Relaxed structures from a DFT study of BuPO3H2 adsorbed on α-cristobalite SiO2(101) with 4.9 single silanols per nm²

They can include metastable forms and reference structures, such as a clean host or a free molecule. Learned potentials proposed many of the starting structures, and made any amorphous part.

A slab (C4H27O67PSi32), relaxed in r2SCAN+rVV10 with the first 40 atoms held:
131
Lattice="12.8567 0 0 -2.0524 12.6918 0 0 0 32" pbc="T T F"
H 7.08 2.814 5
H 3.353 5.987 5
H -0.375 9.16 5
H 8.755 12.333 5
H 1.73 0.184 5.474
H 10.859 3.357 5.474
H 7.132 6.53 5.474
H 3.405 9.703 5.474
O 5.86 1.102 6.332
O 2.133 4.275 6.332
O 11.262 7.448 6.332
O 7.535 10.621 6.332
Si 6.589 2.542 6.355
Si 2.862 5.715 6.355
Si -0.866 8.888 6.355
Si 8.264 12.061 6.355
Si 2.254 0.294 6.843
O 9.267 0.518 6.773
Si 11.383 3.467 6.843
O 5.539 3.691 6.773
Si 7.656 6.64 6.843
O 1.812 6.864 6.773
Si 3.929 9.813 6.843
O 10.941 10.037 6.773
O 0 2.816 6.898
O 9.129 5.989 6.898
O 5.402 9.162 6.898
O 1.675 12.335 6.898
Si 5.232 0.017 7.345
O 2.383 1.84 7.29
Si 1.505 3.19 7.345
O 11.512 5.013 7.29
Si 10.634 6.363 7.345
O 7.785 8.186 7.29
Si 6.907 9.536 7.345
O 4.058 11.358 7.29
O 7.806 2.577 7.414
O 4.078 5.75 7.414
O 0.351 8.923 7.414
O 9.48 12.096 7.414
Si 10.774 11.238 7.85
Si 9.107 1.72 7.852
O 10.407 2.679 7.861
Si 5.377 4.888 7.851
O 6.677 5.847 7.865
Si 1.651 8.068 7.852
O 2.956 9.017 7.866
O -0.776 12.187 7.864
O 5.289 0.652 8.824
O 1.536 3.827 8.827
O 10.67 7.009 8.822
O 6.899 10.175 8.827
O 5.176 4.29 9.339
O 10.518 10.665 9.337
O 8.94 1.152 9.351
O 1.473 7.513 9.369
O 9.192 5.362 10.224
O 1.73 11.688 10.173
Si 4.605 0.391 10.259
O 0.073 2.185 10.261
Si 0.887 3.584 10.278
Si 9.99 6.769 10.259
O 5.481 8.544 10.312
Si 6.257 9.973 10.291
O 3.588 1.612 10.563
O -0.092 4.828 10.615
O 8.983 7.979 10.596
O 5.251 11.175 10.646
Si 9.403 1.381 10.887
Si 5.656 4.495 10.872
Si 1.934 7.76 10.898
Si 11.044 10.861 10.854
O -0.342 10.221 10.981
O 7.14 3.915 11.107
O 10.871 0.765 11.155
O 9.54 2.955 11.242
O 5.752 6.071 11.214
O 3.392 7.139 11.201
O -1.67 12.425 11.235
O 2.025 9.313 11.312
Si 1.164 10.693 11.325
O 5.723 0.384 11.422
Si 12.423 1.119 11.386
O 2.047 3.585 11.404
Si 8.68 4.312 11.356
O 11.152 6.771 11.39
Si 4.96 7.458 11.386
O 7.45 9.983 11.381
Si 3.362 2.696 11.743
Si 8.747 9.1 11.745
O 8.328 0.646 11.825
O 4.625 3.709 11.838
Si -0.374 5.934 11.755
O 10.032 10.076 11.848
Si 5.04 12.291 11.823
O 0.872 6.987 11.877
O 1.274 11.473 12.736
O 8.877 5.011 12.819
O -0.178 1.775 12.855
O 5.213 8.031 12.903
O 3.028 1.924 13.135
H 6.127 8.248 13.148
O 8.362 8.361 13.148
H 3.307 0.998 13.189
H 0.733 1.72 13.178
H 9.755 4.92 13.209
O -0.685 5.231 13.188
H 8.702 7.47 13.288
O 4.981 11.656 13.289
H -0.289 4.37 13.362
H 1.853 11.022 13.411
H 1.03 7.894 13.562
H 4.254 11.087 13.604
H 4.129 7.88 14.139
O 2.884 10.166 14.279
O 1.012 8.402 14.394
O 3.424 7.74 14.824
P 2.4 8.921 14.948
H 0.606 11.185 15.351
C 0.631 11.241 16.442
H 1.344 0.257 16.504
C 2.067 9.114 16.692
H -0.085 9.227 16.687
H -1.52 11.392 16.658
H 1.521 11.826 16.699
C -0.623 11.95 16.934
C 0.756 9.838 17.026
H 2.074 8.111 17.126
H 2.927 9.652 17.102
H -0.616 12.054 18.022
H 0.68 9.895 18.117

A slab (C4H27O67PSi32), relaxed in r2SCAN+rVV10 with the first 40 atoms held:
131
Lattice="12.8567 0 0 -2.0524 12.6918 0 0 0 32" pbc="T T F"
H 7.08 2.814 5
H 3.353 5.987 5
H -0.375 9.16 5
H 8.755 12.333 5
H 1.73 0.184 5.474
H 10.859 3.357 5.474
H 7.132 6.53 5.474
H 3.405 9.703 5.474
O 5.86 1.102 6.332
O 2.133 4.275 6.332
O 11.262 7.448 6.332
O 7.535 10.621 6.332
Si 6.589 2.542 6.355
Si 2.862 5.715 6.355
Si -0.866 8.888 6.355
Si 8.264 12.061 6.355
Si 2.254 0.294 6.843
O 9.267 0.518 6.773
Si 11.383 3.467 6.843
O 5.539 3.691 6.773
Si 7.656 6.64 6.843
O 1.812 6.864 6.773
Si 3.929 9.813 6.843
O 10.941 10.037 6.773
O 0 2.816 6.898
O 9.129 5.989 6.898
O 5.402 9.162 6.898
O 1.675 12.335 6.898
Si 5.232 0.017 7.345
O 2.383 1.84 7.29
Si 1.505 3.19 7.345
O 11.512 5.013 7.29
Si 10.634 6.363 7.345
O 7.785 8.186 7.29
Si 6.907 9.536 7.345
O 4.058 11.358 7.29
O 7.806 2.577 7.414
O 4.078 5.75 7.414
O 0.351 8.923 7.414
O 9.48 12.096 7.414
Si 9.106 1.72 7.859
O 10.409 2.674 7.863
Si 5.376 4.892 7.855
O 6.681 5.846 7.863
Si 1.646 8.063 7.852
O 2.953 9.015 7.865
Si 10.783 11.238 7.852
O -0.775 12.197 7.864
O 5.248 0.685 8.806
O 1.526 3.833 8.823
O 10.694 7.014 8.812
O 6.895 10.133 8.851
O 1.407 7.487 9.339
O 8.932 1.178 9.377
O 5.178 4.328 9.355
O 10.613 10.666 9.355
Si 4.589 0.428 10.248
O 0.065 2.175 10.24
O 9.193 5.344 10.171
Si 9.993 6.752 10.229
O 1.805 11.675 10.232
Si 0.853 3.592 10.262
Si 6.272 9.941 10.331
O 5.455 8.551 10.41
O 8.973 7.969 10.525
O 3.535 1.607 10.584
O -0.17 4.794 10.596
O 5.311 11.191 10.676
Si 9.389 1.402 10.918
Si 5.639 4.541 10.895
Si 1.918 7.672 10.865
Si -1.754 10.885 10.886
O 3.372 7.008 11.027
O 7.124 3.942 11.121
O -0.277 10.304 11.146
O 10.858 0.792 11.195
O 2.07 9.235 11.243
O 5.766 0.509 11.345
O 9.506 2.972 11.3
Si 8.661 4.347 11.341
O 5.747 6.095 11.302
O -1.683 12.45 11.268
Si 12.417 1.146 11.391
O 2.009 3.606 11.394
O 11.124 6.768 11.383
O 7.48 9.933 11.42
Si 1.285 10.638 11.376
Si 4.869 7.451 11.459
Si 3.327 2.73 11.736
Si -0.406 5.914 11.745
Si 8.81 9.064 11.7
O 4.605 3.714 11.829
O 0.859 6.914 11.833
O 10.06 10.076 11.829
Si 5.006 12.334 11.79
O 8.342 0.635 11.883
O 8.873 5.132 12.764
O 1.544 11.32 12.831
O -0.178 1.824 12.852
H 8.6 7.266 13.038
O 4.852 7.974 12.971
O 2.968 1.999 13.149
H 9.767 5.076 13.131
O 8.671 8.232 13.109
H 2.466 11.316 13.137
H 0.743 1.806 13.154
O -0.77 5.189 13.158
O 4.559 11.707 13.205
H 3.361 1.134 13.313
H -0.395 4.316 13.32
H 5.429 8.636 13.392
H 5.144 11.058 13.675
H 10.152 1.78 14.056
H 8.291 11.909 14.065
O 6.115 9.98 14.38
H 8.471 8.805 14.605
H 8.196 0.377 14.717
H 8.06 2.984 14.725
C 9.808 1.751 15.095
C 7.937 11.92 15.103
H 9.47 3.892 15.265
C 9.083 0.436 15.353
C 8.926 2.955 15.39
P 7.167 10.333 15.379
O 8.286 9.243 15.48
H 10.713 1.79 15.712
H 8.825 11.962 15.741
H 8.731 0.412 16.388
H 8.556 2.925 16.418
O 6.621 10.468 16.863
H 6.104 9.706 17.147

A slab (C4H27O67PSi32), relaxed in r2SCAN+rVV10 with the first 40 atoms held:
131
Lattice="12.8567 0 0 -2.0524 12.6918 0 0 0 32" pbc="T T F"
H 7.08 2.814 5
H 3.353 5.987 5
H -0.375 9.16 5
H 8.755 12.333 5
H 1.73 0.184 5.474
H 10.859 3.357 5.474
H 7.132 6.53 5.474
H 3.405 9.703 5.474
O 5.86 1.102 6.332
O 2.133 4.275 6.332
O 11.262 7.448 6.332
O 7.535 10.621 6.332
Si 6.589 2.542 6.355
Si 2.862 5.715 6.355
Si -0.866 8.888 6.355
Si 8.264 12.061 6.355
Si 2.254 0.294 6.843
O 9.267 0.518 6.773
Si 11.383 3.467 6.843
O 5.539 3.691 6.773
Si 7.656 6.64 6.843
O 1.812 6.864 6.773
Si 3.929 9.813 6.843
O 10.941 10.037 6.773
O 0 2.816 6.898
O 9.129 5.989 6.898
O 5.402 9.162 6.898
O 1.675 12.335 6.898
Si 5.232 0.017 7.345
O 2.383 1.84 7.29
Si 1.505 3.19 7.345
O 11.512 5.013 7.29
Si 10.634 6.363 7.345
O 7.785 8.186 7.29
Si 6.907 9.536 7.345
O 4.058 11.358 7.29
O 7.806 2.577 7.414
O 4.078 5.75 7.414
O 0.351 8.923 7.414
O 9.48 12.096 7.414
Si 5.372 4.892 7.85
Si 9.106 1.722 7.853
O 10.411 2.671 7.866
O 6.679 5.841 7.865
Si 1.653 8.066 7.851
O 2.952 9.025 7.861
Si 10.779 11.234 7.851
O -0.777 12.193 7.865
O 5.268 0.662 8.822
O 1.497 3.83 8.826
O 10.69 6.996 8.825
O 6.938 10.173 8.827
O 5.117 4.319 9.337
O 10.579 10.635 9.338
O 8.927 1.171 9.371
O 1.484 7.499 9.351
O 9.186 5.34 10.182
O 1.739 11.706 10.225
Si 4.589 0.422 10.259
O 0.08 2.198 10.308
Si 0.856 3.628 10.29
Si 10.008 6.737 10.261
O 5.477 8.529 10.26
Si 6.29 9.929 10.278
O 3.58 1.632 10.596
O -0.152 4.828 10.646
O 8.99 7.958 10.563
O 5.309 11.172 10.615
Si 9.388 1.414 10.902
Si 5.642 4.515 10.856
Si 1.949 7.726 10.887
Si 11.059 10.84 10.871
O 7.113 3.875 10.985
O -0.314 10.26 11.106
O 10.848 0.794 11.199
O 5.784 6.078 11.237
O 3.417 7.109 11.151
O 2.086 9.299 11.243
O -1.702 12.416 11.212
O 9.478 2.966 11.323
Si 8.618 4.346 11.334
O 5.75 0.425 11.391
Si 12.416 1.111 11.383
O 2.048 3.637 11.379
O 11.128 6.732 11.422
Si 4.968 7.465 11.384
O 7.45 9.931 11.403
Si 1.226 10.656 11.356
Si 3.344 2.753 11.745
Si 8.765 9.042 11.743
O 4.63 3.729 11.848
Si -0.362 5.944 11.823
O 0.876 6.988 11.826
O 10.028 10.055 11.838
Si 5.027 12.278 11.756
O 8.327 0.639 11.879
O 8.724 5.128 12.744
O 1.423 11.356 12.819
O -0.184 1.687 12.898
O 5.221 8.124 12.853
H 0.731 1.901 13.143
O 2.957 2.014 13.146
O 8.432 8.27 13.135
H 8.704 7.342 13.185
H 6.129 8.066 13.181
H 2.303 11.269 13.206
O 4.716 11.575 13.188
H 3.3 1.125 13.289
O -0.423 5.307 13.288
H 9.289 4.677 13.429
H 5.107 10.711 13.359
H 8.468 1.555 13.571
H 11.705 4.741 13.604
H 11.584 1.519 14.114
O 10.339 3.821 14.298
O 8.46 2.065 14.401
O 10.864 1.368 14.782
P 9.861 2.561 14.944
H 7.556 3.556 16.501
H 8.817 4.776 16.518
C 9.553 2.758 16.687
C 8.502 3.833 16.976
H 9.253 1.788 17.093
H 10.512 3.022 17.142
H 6.279 4.855 18.315
H 7.55 6.076 18.332
C 8.283 4.041 18.469
C 7.245 5.117 18.755
H 7.973 3.094 18.924
H 9.236 4.31 18.938
H 7.097 5.256 19.826

A slab (C4H27O67PSi32), relaxed in r2SCAN+rVV10 with the first 40 atoms held:
131
Lattice="12.8567 0 0 -2.0524 12.6918 0 0 0 32" pbc="T T F"
H 7.08 2.814 5
H 3.353 5.987 5
H -0.375 9.16 5
H 8.755 12.333 5
H 1.73 0.184 5.474
H 10.859 3.357 5.474
H 7.132 6.53 5.474
H 3.405 9.703 5.474
O 5.86 1.102 6.332
O 2.133 4.275 6.332
O 11.262 7.448 6.332
O 7.535 10.621 6.332
Si 6.589 2.542 6.355
Si 2.862 5.715 6.355
Si -0.866 8.888 6.355
Si 8.264 12.061 6.355
Si 2.254 0.294 6.843
O 9.267 0.518 6.773
Si 11.383 3.467 6.843
O 5.539 3.691 6.773
Si 7.656 6.64 6.843
O 1.812 6.864 6.773
Si 3.929 9.813 6.843
O 10.941 10.037 6.773
O 0 2.816 6.898
O 9.129 5.989 6.898
O 5.402 9.162 6.898
O 1.675 12.335 6.898
Si 5.232 0.017 7.345
O 2.383 1.84 7.29
Si 1.505 3.19 7.345
O 11.512 5.013 7.29
Si 10.634 6.363 7.345
O 7.785 8.186 7.29
Si 6.907 9.536 7.345
O 4.058 11.358 7.29
O 7.806 2.577 7.414
O 4.078 5.75 7.414
O 0.351 8.923 7.414
O 9.48 12.096 7.414
Si 9.105 1.72 7.859
O 10.409 2.673 7.864
Si 5.376 4.892 7.855
O 6.68 5.847 7.863
Si 1.646 8.063 7.852
O 2.953 9.015 7.865
Si 10.783 11.239 7.851
O -0.775 12.197 7.864
O 5.247 0.686 8.805
O 1.524 3.83 8.825
O 10.689 7.015 8.813
O 6.897 10.134 8.85
O 1.409 7.487 9.339
O 8.928 1.175 9.375
O 5.183 4.329 9.357
O 10.613 10.668 9.355
Si 4.584 0.432 10.246
O 0.055 2.182 10.247
O 9.191 5.346 10.178
Si 9.99 6.756 10.231
O 1.797 11.68 10.23
Si 0.85 3.594 10.264
Si 6.269 9.944 10.327
O 5.453 8.553 10.405
O 8.969 7.972 10.53
O 3.533 1.614 10.58
O -0.168 4.802 10.595
O 5.306 11.194 10.664
Si 9.384 1.398 10.916
Si 5.64 4.544 10.899
Si 1.917 7.677 10.866
Si -1.756 10.89 10.886
O 3.371 7.014 11.033
O 7.124 3.947 11.135
O -0.28 10.307 11.149
O 10.852 0.785 11.192
O 2.068 9.241 11.24
O 5.761 0.509 11.344
O 9.503 2.968 11.294
Si 8.664 4.346 11.348
O 5.746 6.099 11.303
O -1.684 12.455 11.266
Si 12.408 1.147 11.394
O 2.005 3.607 11.397
O 11.123 6.775 11.382
O 7.475 9.938 11.419
Si 1.281 10.643 11.376
Si 4.87 7.457 11.459
Si 3.325 2.733 11.736
Si -0.407 5.921 11.743
Si 8.806 9.072 11.701
O 4.602 3.719 11.83
O 0.858 6.921 11.835
O 10.055 10.084 11.827
Si 5 12.332 11.783
O 8.336 0.633 11.882
O 8.891 5.123 12.772
O 1.543 11.325 12.83
O -0.197 1.819 12.859
O 4.859 7.984 12.97
O 2.971 1.998 13.148
H 9.796 5.082 13.118
H 8.598 7.286 13.06
O 8.668 8.251 13.117
H 2.466 11.317 13.134
H 0.722 1.8 13.166
O -0.777 5.196 13.155
O 4.551 11.692 13.193
H 3.36 1.131 13.307
H -0.397 4.327 13.324
H 5.442 8.641 13.388
H 5.141 11.049 13.665
H 9.887 1.896 14.09
H 8.2 12.048 14.079
O 6.13 9.994 14.379
H 8.507 8.891 14.591
H 8.025 0.351 14.742
H 7.679 2.902 14.69
C 9.523 1.844 15.121
C 7.844 12.026 15.117
H 8.974 3.947 15.262
C 8.907 0.473 15.375
C 8.522 2.962 15.382
P 7.17 10.393 15.375
O 8.349 9.366 15.452
H 10.403 1.97 15.761
H 8.726 12.119 15.758
H 8.56 0.419 16.411
H 8.125 2.898 16.398
O 6.629 10.481 16.864
H 6.165 9.685 17.148

A slab (C4H27O67PSi32), relaxed in r2SCAN+rVV10 with the first 40 atoms held:
131
Lattice="12.8567 0 0 -2.0524 12.6918 0 0 0 32" pbc="T T F"
H 7.08 2.814 5
H 3.353 5.987 5
H -0.375 9.16 5
H 8.755 12.333 5
H 1.73 0.184 5.474
H 10.859 3.357 5.474
H 7.132 6.53 5.474
H 3.405 9.703 5.474
O 5.86 1.102 6.332
O 2.133 4.275 6.332
O 11.262 7.448 6.332
O 7.535 10.621 6.332
Si 6.589 2.542 6.355
Si 2.862 5.715 6.355
Si -0.866 8.888 6.355
Si 8.264 12.061 6.355
Si 2.254 0.294 6.843
O 9.267 0.518 6.773
Si 11.383 3.467 6.843
O 5.539 3.691 6.773
Si 7.656 6.64 6.843
O 1.812 6.864 6.773
Si 3.929 9.813 6.843
O 10.941 10.037 6.773
O 0 2.816 6.898
O 9.129 5.989 6.898
O 5.402 9.162 6.898
O 1.675 12.335 6.898
Si 5.232 0.017 7.345
O 2.383 1.84 7.29
Si 1.505 3.19 7.345
O 11.512 5.013 7.29
Si 10.634 6.363 7.345
O 7.785 8.186 7.29
Si 6.907 9.536 7.345
O 4.058 11.358 7.29
O 7.806 2.577 7.414
O 4.078 5.75 7.414
O 0.351 8.923 7.414
O 9.48 12.096 7.414
Si 9.107 1.72 7.848
Si 1.654 8.069 7.842
O 10.407 2.677 7.864
Si 5.377 4.889 7.852
O 6.676 5.85 7.864
O 2.955 9.024 7.862
Si 10.778 11.236 7.851
O -0.776 12.191 7.863
O 5.262 0.654 8.827
O 1.498 3.828 8.83
O 10.665 6.997 8.829
O 6.911 10.163 8.835
O 8.922 1.134 9.34
O 5.194 4.293 9.343
O 1.48 7.488 9.332
O 10.567 10.645 9.338
O 9.145 5.362 10.21
O 1.69 11.752 10.248
Si 4.583 0.443 10.272
O 0.083 2.196 10.314
Si 0.863 3.616 10.299
Si 9.967 6.756 10.259
O 5.464 8.559 10.331
Si 6.264 9.968 10.296
O 3.605 1.682 10.597
O 8.967 7.984 10.578
O 5.272 11.192 10.633
O -0.134 4.839 10.652
Si 9.426 1.368 10.86
Si 5.678 4.512 10.873
Si 1.945 7.749 10.857
Si 11.075 10.855 10.862
O 10.879 0.721 11.105
O 7.145 3.893 11.13
O 3.393 7.081 11.127
O -0.312 10.221 11.059
O 9.56 2.941 11.199
O 5.806 6.092 11.195
O 2.116 9.32 11.188
O -1.65 12.421 11.219
Si 8.692 4.291 11.343
Si 1.217 10.653 11.341
O 5.734 0.426 11.41
Si 12.421 1.101 11.398
O 2.045 3.639 11.398
O 11.083 6.727 11.429
Si 4.941 7.436 11.367
O 7.439 9.977 11.411
Si 8.755 9.094 11.74
O 8.356 0.642 11.83
Si 3.357 2.779 11.77
Si -0.374 5.987 11.775
O 0.825 7.07 11.785
O 10.036 10.075 11.834
Si 5.04 12.327 11.772
O 4.632 3.776 11.858
O 8.93 4.955 12.815
O 1.403 11.312 12.819
O 12.566 1.677 12.903
O 5.105 7.974 12.911
H 0.597 1.867 13.229
O 3.038 2.027 13.175
H 9.792 4.797 13.216
H 6.01 8.049 13.243
O 8.401 8.351 13.15
O 4.781 11.668 13.234
H 3.393 1.139 13.292
O -0.536 5.388 13.275
H 8.801 7.487 13.299
H 2.054 10.903 13.396
H 0.358 5.145 13.638
H 5.54 11.31 13.698
H 3.609 7.839 13.829
O 1.969 5.422 14.107
O 2.695 7.928 14.177
H 4.502 5.389 14.291
H 6.785 4.428 14.454
H 6.861 6.165 14.706
H -0.047 6.866 14.781
P 2.071 6.667 14.907
C 6.476 5.23 15.124
C 4.964 5.278 15.276
O 0.653 7.226 15.351
H 4.592 4.323 15.66
H 4.865 7.364 15.806
H 6.971 5.074 16.086
C 4.514 6.404 16.201
C 2.998 6.477 16.429
H 2.633 5.564 16.906
H 2.743 7.317 17.079
H 5 6.288 17.175
